Relaxed structures from a DFT study of Al (Fm-3m); in uniaxial strain normal to (110)

They can include metastable forms, forms that only their symmetry keeps from distorting, and reference structures, such as a clean host or a free molecule. Many lattices were held, and may come from another functional.

The crystal (Al), relaxed in r2SCAN with its uniaxial tensile strain held at 1.2% and no other strain:
{"group": "Immm", "cell": {"a": 2.82, "b": 2.854, "c": 3.988}, "sites": [["Al", "2a", 0, 0, 0]]}

The crystal (Al), relaxed in r2SCAN with its uniaxial tensile strain held at 3% and no other strain:
{"group": "Immm", "cell": {"a": 2.82, "b": 2.905, "c": 3.988}, "sites": [["Al", "2a", 0, 0, 0]]}

The crystal (Al), relaxed in r2SCAN with its uniaxial tensile strain held at 6% and no other strain:
{"group": "Immm", "cell": {"a": 2.82, "b": 2.989, "c": 3.988}, "sites": [["Al", "2a", 0, 0, 0]]}

The crystal (Al), relaxed in r2SCAN with its uniaxial tensile strain held at 9% and no other strain:
{"group": "Immm", "cell": {"a": 2.82, "b": 3.074, "c": 3.988}, "sites": [["Al", "2a", 0, 0, 0]]}

The crystal (Al), relaxed in r2SCAN with its uniaxial tensile strain held at 12% and no other strain:
{"group": "Immm", "cell": {"a": 2.82, "b": 3.158, "c": 3.988}, "sites": [["Al", "2a", 0, 0, 0]]}

The crystal (Al), relaxed in r2SCAN with its uniaxial tensile strain held at 15% and no other strain:
{"group": "Immm", "cell": {"a": 2.82, "b": 3.243, "c": 3.988}, "sites": [["Al", "2a", 0, 0, 0]]}

The crystal (Al), relaxed in r2SCAN with its uniaxial tensile strain held at 18% and no other strain:
{"group": "Immm", "cell": {"a": 2.82, "b": 3.328, "c": 3.988}, "sites": [["Al", "2a", 0, 0, 0]]}

The crystal (Al), relaxed in r2SCAN with its uniaxial tensile strain held at 21% and no other strain:
{"group": "Immm", "cell": {"a": 2.82, "b": 3.412, "c": 3.988}, "sites": [["Al", "2a", 0, 0, 0]]}

The crystal (Al), relaxed in r2SCAN with its uniaxial tensile strain held at 24% and no other strain:
{"group": "Immm", "cell": {"a": 2.82, "b": 3.497, "c": 3.988}, "sites": [["Al", "2a", 0, 0, 0]]}

The crystal (Al), relaxed in r2SCAN with its uniaxial tensile strain held at 27% and no other strain:
{"group": "Immm", "cell": {"a": 2.82, "b": 3.581, "c": 3.988}, "sites": [["Al", "2a", 0, 0, 0]]}

The crystal (Al), relaxed in r2SCAN with its uniaxial tensile strain held at 30% and no other strain:
{"group": "Immm", "cell": {"a": 2.82, "b": 3.666, "c": 3.988}, "sites": [["Al", "2a", 0, 0, 0]]}

The crystal (Al), relaxed in r2SCAN with its uniaxial tensile strain held at 33% and no other strain:
{"group": "Immm", "cell": {"a": 2.82, "b": 3.751, "c": 3.988}, "sites": [["Al", "2a", 0, 0, 0]]}

The crystal (Al), relaxed in r2SCAN with its uniaxial tensile strain held at 36% and no other strain:
{"group": "Immm", "cell": {"a": 2.82, "b": 3.835, "c": 3.988}, "sites": [["Al", "2a", 0, 0, 0]]}

The crystal (Al), relaxed in PBEsol with its uniaxial tensile strain held at 1.2% and no other strain:
{"group": "Immm", "cell": {"a": 2.84, "b": 2.874, "c": 4.016}, "sites": [["Al", "2a", 0, 0, 0]]}

The crystal (Al), relaxed in PBEsol with its uniaxial tensile strain held at 3% and no other strain:
{"group": "Immm", "cell": {"a": 2.84, "b": 2.925, "c": 4.016}, "sites": [["Al", "2a", 0, 0, 0]]}

The crystal (Al), relaxed in PBEsol with its uniaxial tensile strain held at 6% and no other strain:
{"group": "Immm", "cell": {"a": 2.84, "b": 3.01, "c": 4.016}, "sites": [["Al", "2a", 0, 0, 0]]}

The crystal (Al), relaxed in PBEsol with its uniaxial tensile strain held at 9% and no other strain:
{"group": "Immm", "cell": {"a": 2.84, "b": 3.095, "c": 4.016}, "sites": [["Al", "2a", 0, 0, 0]]}

The crystal (Al), relaxed in PBEsol with its uniaxial tensile strain held at 12% and no other strain:
{"group": "Immm", "cell": {"a": 2.84, "b": 3.18, "c": 4.016}, "sites": [["Al", "2a", 0, 0, 0]]}

The crystal (Al), relaxed in PBEsol with its uniaxial tensile strain held at 15% and no other strain:
{"group": "Immm", "cell": {"a": 2.84, "b": 3.266, "c": 4.016}, "sites": [["Al", "2a", 0, 0, 0]]}

The crystal (Al), relaxed in PBEsol with its uniaxial tensile strain held at 18% and no other strain:
{"group": "Immm", "cell": {"a": 2.84, "b": 3.351, "c": 4.016}, "sites": [["Al", "2a", 0, 0, 0]]}

The crystal (Al), relaxed in PBEsol with its uniaxial tensile strain held at 21% and no other strain:
{"group": "Immm", "cell": {"a": 2.84, "b": 3.436, "c": 4.016}, "sites": [["Al", "2a", 0, 0, 0]]}

The crystal (Al), relaxed in PBEsol with its uniaxial tensile strain held at 24% and no other strain:
{"group": "Immm", "cell": {"a": 2.84, "b": 3.521, "c": 4.016}, "sites": [["Al", "2a", 0, 0, 0]]}

The crystal (Al), relaxed in PBEsol with its uniaxial tensile strain held at 27% and no other strain:
{"group": "Immm", "cell": {"a": 2.84, "b": 3.606, "c": 4.016}, "sites": [["Al", "2a", 0, 0, 0]]}

The crystal (Al), relaxed in PBEsol with its uniaxial tensile strain held at 30% and no other strain:
{"group": "Immm", "cell": {"a": 2.84, "b": 3.692, "c": 4.016}, "sites": [["Al", "2a", 0, 0, 0]]}

The crystal (Al), relaxed in PBEsol with its uniaxial tensile strain held at 33% and no other strain:
{"group": "Immm", "cell": {"a": 2.84, "b": 3.777, "c": 4.016}, "sites": [["Al", "2a", 0, 0, 0]]}

The crystal (Al), relaxed in PBEsol with its uniaxial tensile strain held at 36% and no other strain:
{"group": "Immm", "cell": {"a": 2.84, "b": 3.862, "c": 4.016}, "sites": [["Al", "2a", 0, 0, 0]]}

The crystal (Al), relaxed in PBEsol with its uniaxial tensile strain held at 39% and no other strain:
{"group": "Immm", "cell": {"a": 2.84, "b": 3.947, "c": 4.016}, "sites": [["Al", "2a", 0, 0, 0]]}

The crystal (Al), relaxed in PBEsol with its uniaxial tensile strain held at 42% and no other strain:
{"group": "Immm", "cell": {"a": 2.84, "b": 4.016, "c": 4.032}, "sites": [["Al", "2a", 0, 0, 0]]}

The crystal (Al), relaxed in PBEsol with its uniaxial tensile strain held at 45% and no other strain:
{"group": "Immm", "cell": {"a": 2.84, "b": 4.016, "c": 4.117}, "sites": [["Al", "2a", 0, 0, 0]]}

The crystal (Al), relaxed in PBEsol with its uniaxial tensile strain held at 48% and no other strain:
{"group": "Immm", "cell": {"a": 2.84, "b": 4.016, "c": 4.203}, "sites": [["Al", "2a", 0, 0, 0]]}

The crystal (Al), relaxed in PBEsol with its uniaxial tensile strain held at 51% and no other strain:
{"group": "Immm", "cell": {"a": 2.84, "b": 4.016, "c": 4.288}, "sites": [["Al", "2a", 0, 0, 0]]}

The crystal (Al), relaxed in PBEsol with its uniaxial tensile strain held at 54% and no other strain:
{"group": "Immm", "cell": {"a": 2.84, "b": 4.016, "c": 4.373}, "sites": [["Al", "2a", 0, 0, 0]]}

The crystal (Al), relaxed in PBEsol with its uniaxial tensile strain held at 57% and no other strain:
{"group": "Immm", "cell": {"a": 2.84, "b": 4.016, "c": 4.458}, "sites": [["Al", "2a", 0, 0, 0]]}

The crystal (Al), relaxed in PBEsol with its uniaxial tensile strain held at 60% and no other strain:
{"group": "Immm", "cell": {"a": 2.84, "b": 4.016, "c": 4.543}, "sites": [["Al", "2a", 0, 0, 0]]}

The crystal (Al), relaxed in PBEsol with its uniaxial tensile strain held at 63% and no other strain:
{"group": "Immm", "cell": {"a": 2.84, "b": 4.016, "c": 4.629}, "sites": [["Al", "2a", 0, 0, 0]]}

The crystal (Al), relaxed in PBEsol with its uniaxial tensile strain held at 66% and no other strain:
{"group": "Immm", "cell": {"a": 2.84, "b": 4.016, "c": 4.714}, "sites": [["Al", "2a", 0, 0, 0]]}

The crystal (Al), relaxed in PBEsol with its uniaxial tensile strain held at 69% and no other strain:
{"group": "Immm", "cell": {"a": 2.84, "b": 4.016, "c": 4.799}, "sites": [["Al", "2a", 0, 0, 0]]}

The crystal (Al), relaxed in RPBE with its uniaxial tensile strain held at 1.2% and no other strain:
{"group": "Immm", "cell": {"a": 2.872, "b": 2.907, "c": 4.062}, "sites": [["Al", "2a", 0, 0, 0]]}

The crystal (Al), relaxed in RPBE with its uniaxial tensile strain held at 3% and no other strain:
{"group": "Immm", "cell": {"a": 2.872, "b": 2.959, "c": 4.062}, "sites": [["Al", "2a", 0, 0, 0]]}

The crystal (Al), relaxed in RPBE with its uniaxial tensile strain held at 6% and no other strain:
{"group": "Immm", "cell": {"a": 2.872, "b": 3.045, "c": 4.062}, "sites": [["Al", "2a", 0, 0, 0]]}

The crystal (Al), relaxed in RPBE with its uniaxial tensile strain held at 9% and no other strain:
{"group": "Immm", "cell": {"a": 2.872, "b": 3.131, "c": 4.062}, "sites": [["Al", "2a", 0, 0, 0]]}

The crystal (Al), relaxed in RPBE with its uniaxial tensile strain held at 12% and no other strain:
{"group": "Immm", "cell": {"a": 2.872, "b": 3.217, "c": 4.062}, "sites": [["Al", "2a", 0, 0, 0]]}

The crystal (Al), relaxed in RPBE with its uniaxial tensile strain held at 15% and no other strain:
{"group": "Immm", "cell": {"a": 2.872, "b": 3.303, "c": 4.062}, "sites": [["Al", "2a", 0, 0, 0]]}

The crystal (Al), relaxed in RPBE with its uniaxial tensile strain held at 18% and no other strain:
{"group": "Immm", "cell": {"a": 2.872, "b": 3.389, "c": 4.062}, "sites": [["Al", "2a", 0, 0, 0]]}

The crystal (Al), relaxed in RPBE with its uniaxial tensile strain held at 21% and no other strain:
{"group": "Immm", "cell": {"a": 2.872, "b": 3.476, "c": 4.062}, "sites": [["Al", "2a", 0, 0, 0]]}

The crystal (Al), relaxed in RPBE with its uniaxial tensile strain held at 24% and no other strain:
{"group": "Immm", "cell": {"a": 2.872, "b": 3.562, "c": 4.062}, "sites": [["Al", "2a", 0, 0, 0]]}

The crystal (Al), relaxed in RPBE with its uniaxial tensile strain held at 27% and no other strain:
{"group": "Immm", "cell": {"a": 2.872, "b": 3.648, "c": 4.062}, "sites": [["Al", "2a", 0, 0, 0]]}

The crystal (Al), relaxed in RPBE with its uniaxial tensile strain held at 30% and no other strain:
{"group": "Immm", "cell": {"a": 2.872, "b": 3.734, "c": 4.062}, "sites": [["Al", "2a", 0, 0, 0]]}

The crystal (Al), relaxed in RPBE with its uniaxial tensile strain held at 33% and no other strain:
{"group": "Immm", "cell": {"a": 2.872, "b": 3.82, "c": 4.062}, "sites": [["Al", "2a", 0, 0, 0]]}

The crystal (Al), relaxed in RPBE with its uniaxial tensile strain held at 36% and no other strain:
{"group": "Immm", "cell": {"a": 2.872, "b": 3.906, "c": 4.062}, "sites": [["Al", "2a", 0, 0, 0]]}

The crystal (Al), relaxed in RPBE with its uniaxial tensile strain held at 39% and no other strain:
{"group": "Immm", "cell": {"a": 2.872, "b": 3.993, "c": 4.062}, "sites": [["Al", "2a", 0, 0, 0]]}

The crystal (Al), relaxed in RPBE with its uniaxial tensile strain held at 42% and no other strain:
{"group": "Immm", "cell": {"a": 2.872, "b": 4.062, "c": 4.079}, "sites": [["Al", "2a", 0, 0, 0]]}

The crystal (Al), relaxed in RPBE with its uniaxial tensile strain held at 45% and no other strain:
{"group": "Immm", "cell": {"a": 2.872, "b": 4.062, "c": 4.165}, "sites": [["Al", "2a", 0, 0, 0]]}

The crystal (Al), relaxed in RPBE with its uniaxial tensile strain held at 48% and no other strain:
{"group": "Immm", "cell": {"a": 2.872, "b": 4.062, "c": 4.251}, "sites": [["Al", "2a", 0, 0, 0]]}

The crystal (Al), relaxed in RPBE with its uniaxial tensile strain held at 51% and no other strain:
{"group": "Immm", "cell": {"a": 2.872, "b": 4.062, "c": 4.337}, "sites": [["Al", "2a", 0, 0, 0]]}

The crystal (Al), relaxed in RPBE with its uniaxial tensile strain held at 54% and no other strain:
{"group": "Immm", "cell": {"a": 2.872, "b": 4.062, "c": 4.423}, "sites": [["Al", "2a", 0, 0, 0]]}

The crystal (Al), relaxed in RPBE with its uniaxial tensile strain held at 57% and no other strain:
{"group": "Immm", "cell": {"a": 2.872, "b": 4.062, "c": 4.51}, "sites": [["Al", "2a", 0, 0, 0]]}

The crystal (Al), relaxed in RPBE with its uniaxial tensile strain held at 60% and no other strain:
{"group": "Immm", "cell": {"a": 2.872, "b": 4.062, "c": 4.596}, "sites": [["Al", "2a", 0, 0, 0]]}

The crystal (Al), relaxed in RPBE with its uniaxial tensile strain held at 63% and no other strain:
{"group": "Immm", "cell": {"a": 2.872, "b": 4.062, "c": 4.682}, "sites": [["Al", "2a", 0, 0, 0]]}

The crystal (Al), relaxed in RPBE with its uniaxial tensile strain held at 66% and no other strain:
{"group": "Immm", "cell": {"a": 2.872, "b": 4.062, "c": 4.768}, "sites": [["Al", "2a", 0, 0, 0]]}

The crystal (Al), relaxed in RPBE with its uniaxial tensile strain held at 69% and no other strain:
{"group": "Immm", "cell": {"a": 2.872, "b": 4.062, "c": 4.854}, "sites": [["Al", "2a", 0, 0, 0]]}
